Relaxed structures from a DFT study of Ta on W's site at the 1/2⟨111⟩ screw dislocation in W (Im-3m)

They can include metastable forms and reference structures, such as a clean host or a free molecule. Learned potentials proposed many of the starting structures, and made any amorphous part.

The defect in the dipole's cell (TaW692), relaxed in PBEsol with the first 510 atoms held:
693
Lattice="27.0911 -24.573 1.3645 27.0911 24.573 -1.3645 0 0 8.1959" pbc="T T T"
W 27.739 21.22 -1.048
W 14.846 12.286 -0.56
W 38.057 12.286 -0.622
W 18.725 10.058 -0.394
W 18.725 14.513 -0.394
W 34.188 14.516 -0.444
W 18.73 5.598 -0.292
W 22.596 7.825 -0.271
W 30.321 7.82 -0.297
W 26.46 10.053 -0.285
W 22.595 12.285 -0.315
W 30.324 12.285 -0.341
W 26.46 14.517 -0.285
W 22.596 16.746 -0.27
W 30.321 16.75 -0.297
W 26.457 5.587 -0.202
W 26.457 18.983 -0.201
W 30.312 21.222 -0.164
W 18.73 1.13 -0.056
W 9.648 3.382 -0.082
W 22.593 3.359 -0.137
W 26.447 1.117 -0.048
W 26.448 23.455 -0.047
W 9.663 7.834 0.073
W 18.719 -3.354 0.215
W 14.889 -1.138 0.218
W 13.558 5.616 0.33
W 13.552 10.061 0.293
W 4.501 -1.111 0.377
W 50.966 -1.122 0.412
W 36.767 14.515 0.355
W 14.84 -5.6 0.491
W 8.349 1.134 0.536
W 17.436 7.83 0.506
W 17.432 12.285 0.46
W 32.9 12.285 0.502
W 32.897 16.749 0.546
W 38.052 -10.062 0.614
W 4.494 3.365 0.618
W 21.306 10.056 0.584
W 29.036 10.053 0.603
W 25.172 12.285 0.616
W 21.306 14.514 0.584
W 29.035 14.518 0.603
W 13.577 1.143 0.677
W 17.444 3.369 0.681
W 21.307 5.595 0.679
W 29.031 5.586 0.688
W 25.172 7.822 0.658
W 25.172 16.748 0.659
W 21.307 18.976 0.68
W 29.031 18.985 0.689
W 10.966 -7.831 0.756
W 10.956 -3.378 0.835
W 25.167 3.355 0.781
W 25.166 21.217 0.783
W 21.302 1.125 0.865
W 8.365 5.604 0.854
W 7.092 -5.594 1.009
W 29.011 -3.359 1.044
W 17.446 -1.116 1.026
W 25.157 -1.118 0.955
W 25.147 -18.984 1.107
W 25.147 -5.588 1.108
W 21.292 -3.351 1.072
W 12.257 3.415 1.137
W 12.257 7.837 1.137
W 32.874 -18.973 1.198
W 21.283 -16.751 1.203
W 29.008 -16.746 1.177
W 25.144 -14.517 1.191
W 21.28 -12.286 1.248
W 29.009 -12.286 1.222
W 25.144 -10.054 1.192
W 21.283 -7.821 1.204
W 29.009 -7.825 1.177
W 49.684 -3.36 1.23
W 7.067 -1.116 1.246
W 32.879 -14.514 1.3
W 32.879 -10.059 1.301
W 17.422 -5.593 1.263
W 16.141 10.059 1.327
W 35.477 12.286 1.317
W 16.141 14.512 1.328
W 17.416 -10.056 1.35
W 13.556 -3.378 1.437
W 3.211 1.126 1.408
W 16.149 5.603 1.419
W 35.476 16.746 1.351
W 13.547 -12.287 1.528
W 36.758 -12.287 1.467
W 13.547 -7.831 1.515
W 20.017 7.828 1.501
W 23.884 10.054 1.53
W 31.611 10.053 1.461
W 20.015 12.285 1.454
W 27.748 12.285 1.518
W 23.884 14.516 1.531
W 31.611 14.518 1.461
W 20.017 16.743 1.502
W 10.935 1.141 1.594
W 7.069 3.37 1.591
W 23.882 5.591 1.617
W 27.747 7.82 1.56
W 27.747 16.75 1.561
W 23.882 18.98 1.618
W 31.605 18.983 1.552
W 40.643 -10.062 1.658
W 16.163 1.133 1.737
W 20.019 3.365 1.655
W 27.739 3.351 1.683
W 27.739 21.22 1.684
W 9.673 -5.6 1.781
W 23.876 1.121 1.778
W 27.728 -23.452 1.859
W 20.012 -1.111 1.896
W 27.729 -1.121 1.861
W 10.956 5.617 1.943
W 23.865 -21.221 1.955
W 27.721 -18.98 2.021
W 27.722 -5.591 2.021
W 23.865 -3.352 1.955
W 23.857 -16.751 2.078
W 31.587 -16.744 2.137
W 27.72 -14.516 2.108
W 23.856 -12.286 2.12
W 27.72 -10.055 2.108
W 23.857 -7.821 2.079
W 31.587 -7.828 2.138
W 19.999 -5.588 2.088
W 5.793 -3.355 2.058
W 16.145 -3.365 2.138
W 9.624 -1.138 2.056
W 38.057 12.286 2.11
W 19.993 -14.518 2.177
W 31.589 -12.286 2.185
W 19.993 -10.054 2.177
W 1.929 -1.114 2.218
W 14.85 7.834 2.201
W 14.846 12.286 2.172
W 35.463 -14.513 2.311
W 16.127 -12.286 2.321
W 35.463 -10.06 2.311
W 16.128 -7.826 2.288
W 5.783 1.13 2.329
W 52.247 1.117 2.321
W 18.725 10.058 2.338
W 18.725 14.513 2.338
W 34.188 14.516 2.288
W 14.865 3.382 2.354
W 18.73 5.598 2.44
W 30.321 7.82 2.435
W 26.46 10.053 2.447
W 22.595 12.285 2.417
W 30.324 12.285 2.391
W 26.46 14.517 2.447
W 30.321 16.75 2.435
W 39.348 -12.287 2.501
W 12.256 -10.059 2.502
W 12.257 -5.603 2.502
W 12.258 -1.144 2.499
W 26.457 5.587 2.53
W 22.596 7.825 2.461
W 22.596 16.746 2.462
W 26.457 18.983 2.531
W 9.648 3.382 2.65
W 22.593 3.359 2.595
W 30.312 21.222 2.568
W 18.73 1.13 2.676
W 26.447 1.117 2.684
W 26.448 23.455 2.685
W 22.584 -1.114 2.787
W 9.663 7.834 2.805
W 26.437 -21.217 2.856
W 8.368 -3.366 2.867
W 18.719 -3.354 2.947
W 26.438 -3.355 2.857
W 22.573 -18.986 2.95
W 30.297 -18.976 2.959
W 26.432 -16.749 2.979
W 22.568 -14.518 3.035
W 26.432 -12.285 3.023
W 22.568 -10.053 3.035
W 26.432 -7.823 2.98
W 22.573 -5.587 2.95
W 30.297 -5.596 2.959
W 14.889 -1.138 2.95
W 13.552 10.061 3.025
W 34.168 -16.743 3.132
W 30.298 -14.515 3.054
W 18.704 -12.286 3.137
W 30.298 -10.057 3.055
W 18.707 -7.823 3.093
W 4.501 -1.111 3.109
W 50.966 -1.122 3.144
W 13.558 5.616 3.062
W 36.767 14.515 3.087
W 34.172 -12.286 3.178
W 14.84 -5.6 3.223
W 17.436 7.83 3.238
W 17.432 12.285 3.192
W 32.9 12.285 3.234
W 38.052 -14.512 3.345
W 14.837 -10.058 3.283
W 38.052 -10.062 3.346
W 8.349 1.134 3.268
W 21.306 10.056 3.316
W 29.036 10.053 3.335
W 25.172 12.285 3.348
W 21.306 14.514 3.316
W 29.035 14.518 3.335
W 32.897 16.749 3.278
W 13.577 1.143 3.409
W 4.494 3.365 3.35
W 17.444 3.369 3.413
W 21.307 5.595 3.411
W 29.031 5.586 3.42
W 25.172 7.822 3.39
W 25.172 16.748 3.391
W 21.307 18.976 3.412
W 29.031 18.985 3.421
W 10.966 -7.831 3.488
W 25.167 3.355 3.513
W 25.166 21.217 3.515
W 10.956 -3.378 3.567
W 21.302 1.125 3.597
W 8.365 5.604 3.586
W 7.092 -5.594 3.741
W 25.157 -1.118 3.687
W 29.011 -21.213 3.774
W 25.147 -18.984 3.839
W 25.147 -5.588 3.84
W 21.292 -3.351 3.804
W 29.011 -3.359 3.776
W 17.446 -1.116 3.758
W 32.874 -18.973 3.93
W 21.283 -16.751 3.935
W 29.008 -16.746 3.909
W 25.144 -14.517 3.923
W 25.144 -10.054 3.924
W 21.283 -7.821 3.936
W 29.009 -7.825 3.909
W 12.257 3.415 3.869
W 12.257 7.837 3.869
W 32.879 -14.514 4.032
W 21.28 -12.286 3.98
W 29.009 -12.286 3.954
W 32.879 -10.059 4.033
W 17.422 -5.593 3.995
W 49.684 -3.36 3.962
W 7.067 -1.116 3.978
W 35.477 12.286 4.049
W 17.416 -10.056 4.082
W 3.211 1.126 4.14
W 16.141 10.059 4.059
W 16.141 14.512 4.06
W 35.476 16.746 4.083
W 36.758 -12.287 4.199
W 13.547 -7.831 4.247
W 13.556 -3.378 4.169
W 16.149 5.603 4.151
W 20.017 7.828 4.233
W 31.611 10.053 4.193
W 20.015 12.285 4.186
W 31.611 14.518 4.193
W 20.017 16.743 4.234
W 13.547 -12.287 4.26
W 10.935 1.141 4.326
W 7.069 3.37 4.323
W 23.882 5.591 4.349
W 27.747 7.82 4.292
W 23.884 10.054 4.262
W 27.748 12.285 4.25
W 23.884 14.516 4.263
W 27.747 16.75 4.293
W 31.605 18.983 4.283
W 40.643 -10.062 4.39
W 20.019 3.365 4.387
W 27.739 3.351 4.415
W 23.882 18.98 4.35
W 27.739 21.22 4.416
W 9.673 -5.6 4.513
W 16.163 1.133 4.469
W 23.876 1.121 4.51
W 27.728 -23.452 4.591
W 20.012 -1.111 4.628
W 27.729 -1.121 4.593
W 23.865 -21.221 4.687
W 23.865 -3.352 4.687
W 10.956 5.617 4.675
W 27.721 -18.98 4.753
W 23.857 -16.751 4.81
W 27.72 -14.516 4.84
W 27.72 -10.055 4.84
W 23.857 -7.821 4.811
W 19.999 -5.588 4.82
W 27.722 -5.591 4.753
W 5.793 -3.355 4.79
W 9.624 -1.138 4.788
W 38.057 12.286 4.842
W 31.587 -16.744 4.869
W 19.993 -14.518 4.909
W 23.856 -12.286 4.852
W 31.589 -12.286 4.917
W 19.993 -10.054 4.909
W 31.587 -7.828 4.87
W 16.145 -3.365 4.87
W 14.85 7.834 4.933
W 14.846 12.286 4.904
W 35.463 -14.513 5.043
W 35.463 -10.06 5.043
W 16.128 -7.827 5.02
W 1.929 -1.114 4.95
W 34.188 14.516 5.02
W 16.127 -12.286 5.053
W 5.783 1.13 5.061
W 52.247 1.117 5.053
W 14.865 3.382 5.086
W 18.725 10.058 5.07
W 22.595 12.285 5.149
W 30.324 12.285 5.123
W 18.725 14.513 5.07
W 39.348 -12.287 5.233
W 12.256 -10.059 5.234
W 12.257 -5.603 5.234
W 12.258 -1.144 5.231
W 18.73 5.598 5.172
W 22.596 7.825 5.193
W 30.321 7.82 5.167
W 26.46 10.053 5.179
W 26.46 14.517 5.179
W 22.596 16.746 5.194
W 30.321 16.75 5.167
W 22.593 3.359 5.327
W 26.457 5.587 5.262
W 26.457 18.983 5.263
W 30.312 21.222 5.3
W 18.73 1.13 5.408
W 26.447 1.117 5.416
W 9.648 3.382 5.382
W 26.448 23.455 5.417
W 22.584 -1.114 5.519
W 9.663 7.834 5.537
W 26.437 -21.217 5.588
W 8.368 -3.366 5.599
W 26.438 -3.355 5.589
W 22.573 -18.986 5.682
W 30.297 -18.976 5.691
W 26.432 -16.749 5.711
W 26.432 -7.823 5.712
W 22.573 -5.587 5.682
W 30.297 -5.596 5.691
W 18.719 -3.354 5.679
W 14.889 -1.138 5.682
W 22.568 -14.518 5.767
W 30.298 -14.515 5.786
W 26.432 -12.285 5.755
W 22.568 -10.053 5.767
W 30.298 -10.057 5.786
W 18.707 -7.823 5.825
W 4.501 -1.111 5.841
W 13.558 5.616 5.794
W 13.552 10.061 5.757
W 36.767 14.515 5.819
W 34.168 -16.743 5.864
W 18.704 -12.286 5.869
W 34.172 -12.286 5.91
W 50.966 -1.122 5.876
W 17.432 12.285 5.924
W 14.837 -10.058 6.015
W 14.84 -5.6 5.955
W 8.349 1.134 6
W 17.436 7.83 5.97
W 21.306 10.056 6.048
W 32.9 12.285 5.966
W 21.306 14.514 6.048
W 32.897 16.749 6.01
W 38.052 -14.512 6.077
W 38.052 -10.062 6.078
W 13.577 1.143 6.141
W 4.494 3.365 6.082
W 17.444 3.369 6.145
W 21.307 5.595 6.143
W 25.172 7.822 6.122
W 29.036 10.053 6.067
W 25.172 12.285 6.08
W 29.035 14.518 6.067
W 25.172 16.748 6.123
W 21.307 18.976 6.144
W 10.966 -7.831 6.22
W 25.167 3.355 6.245
W 29.031 5.586 6.152
W 29.031 18.985 6.153
W 25.166 21.217 6.247
W 10.956 -3.378 6.299
W 21.302 1.125 6.329
W 8.365 5.604 6.318
W 25.157 -1.118 6.419
W 29.011 -21.213 6.506
W 7.092 -5.594 6.473
W 21.292 -3.351 6.536
W 29.011 -3.359 6.508
W 17.446 -1.116 6.49
W 25.147 -18.984 6.571
W 29.008 -16.746 6.641
W 29.009 -7.825 6.641
W 25.147 -5.588 6.572
W 12.257 3.415 6.601
W 12.257 7.837 6.601
W 32.874 -18.973 6.662
W 21.283 -16.751 6.667
W 25.144 -14.517 6.655
W 21.28 -12.286 6.712
W 29.009 -12.286 6.686
W 25.144 -10.054 6.655
W 21.283 -7.821 6.668
W 17.422 -5.593 6.727
W 49.684 -3.36 6.693
W 7.067 -1.116 6.71
W 32.879 -14.514 6.764
W 17.416 -10.056 6.814
W 32.879 -10.059 6.765
W 16.141 10.059 6.791
W 35.477 12.286 6.781
W 16.141 14.512 6.792
W 35.476 16.746 6.815
W 36.758 -12.287 6.931
W 13.556 -3.378 6.901
W 3.211 1.126 6.872
W 16.149 5.603 6.883
W 31.611 10.053 6.925
W 20.015 12.285 6.918
W 31.611 14.518 6.926
W 13.547 -12.287 6.992
W 13.547 -7.831 6.979
W 20.017 7.828 6.965
W 27.747 7.82 7.024
W 23.884 10.054 6.994
W 27.748 12.285 6.982
W 23.884 14.516 6.995
W 20.017 16.743 6.966
W 27.747 16.75 7.025
W 31.605 18.983 7.016
W 40.643 -10.062 7.122
W 10.935 1.141 7.058
W 7.069 3.37 7.055
W 20.019 3.365 7.119
W 27.739 3.351 7.147
W 23.882 5.591 7.081
W 23.882 18.98 7.082
W 9.673 -5.6 7.245
W 16.163 1.133 7.201
W 23.876 1.121 7.242
W 27.728 -23.452 7.323
W 27.729 -1.121 7.325
W 23.865 -21.221 7.419
W 23.865 -3.352 7.419
W 20.012 -1.111 7.36
W 10.956 5.617 7.407
W 27.721 -18.98 7.485
W 23.857 -16.751 7.542
W 23.857 -7.821 7.543
W 27.722 -5.591 7.485
W 5.793 -3.355 7.522
W 9.624 -1.138 7.52
W 31.587 -16.744 7.601
W 19.993 -14.518 7.641
W 27.72 -14.516 7.572
W 23.856 -12.286 7.584
W 31.589 -12.286 7.649
W 19.993 -10.054 7.641
W 27.72 -10.055 7.572
W 31.587 -7.828 7.602
W 19.999 -5.588 7.552
W 16.145 -3.365 7.602
W 1.929 -1.114 7.682
W 14.85 7.834 7.665
W 35.463 -14.513 7.775
W 16.127 -12.286 7.785
W 35.463 -10.06 7.775
W 16.128 -7.827 7.752
W 5.783 1.13 7.793
W 52.247 1.117 7.785
W 14.865 3.382 7.819
W 39.348 -12.287 7.966
W 12.256 -10.059 7.966
W 12.257 -5.603 7.966
W 12.258 -1.144 7.963
W 26.437 -21.217 8.32
W 8.368 -3.366 8.331
W 26.438 -3.355 8.321
W 22.584 -1.114 8.251
W 22.573 -18.986 8.414
W 30.297 -18.976 8.423
W 26.432 -16.749 8.443
W 26.432 -7.823 8.444
W 22.573 -5.587 8.414
W 30.297 -5.596 8.423
W 22.568 -14.518 8.499
W 30.298 -14.515 8.518
W 26.432 -12.285 8.487
W 22.568 -10.053 8.499
W 30.298 -10.057 8.519
W 34.168 -16.743 8.596
W 18.704 -12.286 8.601
W 34.172 -12.286 8.642
W 18.707 -7.823 8.557
W 14.837 -10.058 8.748
W 38.052 -14.512 8.809
W 29.011 -21.213 9.238
W 34.188 10.056 -0.443
W 30.311 3.351 -0.164
W 44.513 5.594 -0.101
W 40.656 3.387 0.069
W 34.158 -3.372 0.226
W 38.016 -1.159 0.222
W 40.638 7.832 0.152
W 47.111 -3.367 0.29
W 43.259 -1.138 0.371
W 36.763 5.603 0.414
W 36.767 10.058 0.356
W 47.104 1.111 0.531
W 32.897 7.823 0.546
W 38.045 -5.62 0.577
W 36.694 1.138 0.682
W 32.883 3.354 0.693
W 47.091 5.589 0.723
W 41.942 -7.836 0.835
W 43.241 3.369 0.774
W 29.019 1.113 0.853
W 43.219 7.827 0.924
W 41.96 -3.387 0.994
W 32.872 -1.132 0.964
W 45.822 -5.601 1.075
Ta 39.345 1.135 1.144
W 39.348 5.608 1.139
W 39.348 10.059 1.138
W 32.873 -5.6 1.199
W 36.736 -3.387 1.284
W 45.823 -1.132 1.311
W 17.417 -14.515 1.351
W 36.754 -7.835 1.438
W 49.676 1.114 1.422
W 35.477 7.827 1.351
W 35.454 3.369 1.501
W 42.003 1.137 1.59
W 45.812 3.354 1.583
W 31.605 5.588 1.552
W 40.65 -5.62 1.698
W 31.592 1.111 1.744
W 44.527 -7.832 1.872
W 35.437 -1.138 1.905
W 41.933 5.604 1.862
W 41.929 10.058 1.919
W 31.584 -3.366 1.984
W 44.537 -3.372 2.05
W 40.681 -1.156 2.059
W 38.057 7.832 2.124
W 35.454 -5.604 2.22
W 48.394 -1.127 2.232
W 38.04 3.387 2.208
W 34.187 10.056 2.289
W 44.539 1.115 2.393
W 48.384 3.351 2.439
W 34.182 5.594 2.377
W 39.348 -7.839 2.502
W 39.346 -3.423 2.504
W 34.155 1.114 2.615
W 30.312 3.35 2.568
W 44.514 5.594 2.631
W 43.241 -5.606 2.788
W 30.302 -1.126 2.775
W 40.646 3.381 2.807
W 40.639 7.833 2.884
W 34.159 -3.371 2.958
W 47.111 -3.366 3.023
W 38.027 -1.145 2.953
W 18.708 -16.749 3.093
W 34.168 -7.831 3.134
W 43.262 -1.139 3.109
W 36.765 5.6 3.147
W 36.767 10.059 3.088
W 38.046 -5.619 3.309
W 47.105 1.111 3.264
W 32.897 7.823 3.278
W 36.718 1.141 3.416
W 32.884 3.354 3.425
W 43.237 3.367 3.508
W 47.091 5.589 3.455
W 41.942 -7.836 3.568
W 29.02 1.113 3.585
W 41.959 -3.385 3.726
W 32.873 -1.131 3.696
W 43.22 7.828 3.656
W 45.822 -5.602 3.807
W 32.873 -5.6 3.931
W 39.336 1.145 3.909
W 39.349 5.61 3.872
W 39.348 10.059 3.87
W 36.739 -3.384 4.015
W 45.822 -1.131 4.042
W 17.417 -14.516 4.083
W 35.476 7.829 4.083
W 36.754 -7.835 4.17
W 49.676 1.114 4.154
W 35.457 3.365 4.234
W 41.979 1.138 4.317
W 45.811 3.354 4.314
W 31.605 5.588 4.284
W 40.649 -5.619 4.429
W 31.591 1.11 4.476
W 44.528 -7.832 4.604
W 35.439 -1.134 4.635
W 41.933 5.603 4.592
W 31.585 -3.365 4.716
W 41.929 10.059 4.651
W 44.537 -3.372 4.783
W 40.673 -1.145 4.786
W 38.045 3.386 4.936
W 38.057 7.833 4.855
W 35.455 -5.604 4.951
W 48.394 -1.127 4.964
W 34.188 10.056 5.021
W 44.537 1.116 5.127
W 34.182 5.593 5.108
W 39.348 -7.839 5.234
W 39.348 -3.419 5.236
W 48.384 3.351 5.171
W 34.158 1.116 5.346
W 30.311 3.351 5.3
W 44.513 5.594 5.363
W 43.24 -5.605 5.52
W 30.301 -1.126 5.506
W 40.65 3.385 5.537
W 40.639 7.833 5.617
W 34.158 -3.372 5.689
W 38.023 -1.148 5.691
W 18.708 -16.749 5.825
W 47.11 -3.366 5.754
W 43.257 -1.134 5.838
W 36.767 10.059 5.82
W 34.167 -7.832 5.866
W 36.763 5.603 5.88
W 38.046 -5.619 6.042
W 47.104 1.11 5.995
W 32.897 7.823 6.01
W 36.717 1.138 6.152
W 32.884 3.353 6.157
W 43.238 3.366 6.237
W 47.091 5.589 6.187
W 41.942 -7.836 6.299
W 29.02 1.113 6.317
W 32.873 -1.131 6.428
W 43.22 7.829 6.388
W 45.822 -5.602 6.539
W 41.957 -3.383 6.458
W 39.354 1.145 6.576
W 39.346 5.61 6.601
W 39.348 10.059 6.602
W 32.873 -5.6 6.663
W 36.737 -3.386 6.747
W 17.417 -14.516 6.815
W 45.822 -1.131 6.775
W 35.476 7.828 6.815
W 36.754 -7.835 6.902
W 49.675 1.114 6.886
W 35.458 3.368 6.964
W 45.812 3.354 7.046
W 31.605 5.588 7.016
W 41.977 1.14 7.053
W 40.65 -5.62 7.162
W 31.59 1.111 7.207
W 44.527 -7.832 7.336
W 41.93 5.6 7.325
W 31.584 -3.366 7.448
W 35.435 -1.138 7.363
W 41.929 10.059 7.383
W 44.537 -3.372 7.514
W 40.67 -1.141 7.524
W 38.057 7.833 7.588
W 35.454 -5.605 7.683
W 48.394 -1.127 7.696
W 38.049 3.382 7.667
W 34.182 5.593 7.841
W 44.541 1.115 7.857
W 48.383 3.351 7.903
W 39.348 -7.839 7.966
W 39.35 -3.423 7.968
W 34.156 1.115 8.079
W 30.302 -1.126 8.239
W 43.241 -5.605 8.252
W 18.708 -16.749 8.557
W 34.168 -7.831 8.598
